Relaxed surfaces of ZrSc2N3 (P-3m1)

Miller indices refer to the conventional cell with roughly a = 3.2 Å, c = 7.8 Å. A slab's termination, or an adsorbate's site, needn't be the most stable one. Unless it was free, the lattice is the bulk crystal's, which may come from another functional.

A (01-12) slab (15 N, 10 Sc and 5 Zr atoms), relaxed in r2SCAN:
30
Lattice="3.1999 0 0 0 9.6053 0 0 0 24.0878" pbc="T T F"
N 1.6 1.575 7.532
N 1.6 8.034 7.535
Sc 0 3.248 7.593
N 1.6 4.81 7.554
Sc 0 6.375 7.616
Zr 0 9.589 7.618
N 0 3.22 9.739
N 0 9.587 9.731
Zr 1.6 1.625 9.821
Sc 1.6 4.818 9.798
N 0 6.412 9.757
Sc 1.6 7.964 9.831
Zr 0 3.198 12.044
N 1.6 4.824 12.028
Sc 0 6.414 12.039
N 1.6 8.001 12.044
Sc 0 9.588 12.049
N 1.6 1.572 12.06
Sc 1.6 1.578 14.29
N 0 3.176 14.349
Zr 1.6 4.771 14.267
Sc 1.6 8.037 14.257
N 0 9.589 14.331
N 0 6.414 14.357
Sc 0 0.021 16.471
N 1.6 1.586 16.534
Sc 0 3.148 16.495
Zr 0 6.413 16.47
N 1.6 4.821 16.556
N 1.6 7.968 16.553
